Crystal record: Ba2Ag5BiSe2S4 (C2/m)

This crystal was modelled from Ba2Ag5BiS6 (C2/m; itself a constructed crystal) by replacing 33.3% of the S by Se in an ordered pattern.

We optimised the atoms and lattice with plane-wave r2SCAN, keeping the symmetry. We then ran the hybrid HSE06 on the result. For comparison we relaxed it with PBEsol.

Computing times, on virtual CPUs of a shared AMD EPYC server
Method | k-points | One run
r2SCAN | 6×6×2 | 1.9 min on 1 CPU
PBEsol | 6×6×2 | 67 s on 1 CPU
HSE06 | 4×4×1 | 57 s on 2 CPUs
One run is the wall time to compute the 14-atom cell from scratch, at fixed geometry with those k-points, plus any analysis of its bands, orbitals and charges, which differs between methods.

Spin-orbit coupling is left out of the properties listed below, though the crystal holds Bi. The formation energy's elemental references include the S8 molecule.

Band gap (eV): r2SCAN gives 1.23, HSE06 gives 1.74, PBEsol gives 0.85
Formation energy (eV/atom): r2SCAN gives −0.876, PBEsol gives −0.743
Volume per atom (Å³): r2SCAN gives 24.56, PBEsol gives 23.37
Bulk modulus (GPa): PBEsol gives 58

In r2SCAN the gap is indirect; the valence edge is mainly Se p, S p and Ag d.

At 0 K, r2SCAN finds it unstable, with imaginary vibration at the zone centre (down to 45i cm⁻¹). Its r2SCAN energy of mixing from Ba2Ag5BiS6 and Ba2Ag5BiSe6 in the C2/m structure is +4 meV/atom.

data_Ba2Ag5BiSe2S4
_symmetry_space_group_name_H-M 'C2/m'
_symmetry_Int_Tables_number 12
_cell_length_a 13.988
_cell_length_b 4.298
_cell_length_c 11.49
_cell_angle_alpha 90
_cell_angle_beta 95.35
_cell_angle_gamma 90
loop_
_atom_site_label
_atom_site_fract_x
_atom_site_fract_y
_atom_site_fract_z
S1 0.1296 0 0.4534
S2 0.1592 0 0.1019
Se1 0.4126 0 0.2567
Ag1 0 0 0
Ag2 0.024 0 0.2485
Ag3 0.3503 0 0.0261
Ba1 0.259 0 0.7022
Bi1 0 0.5 0.5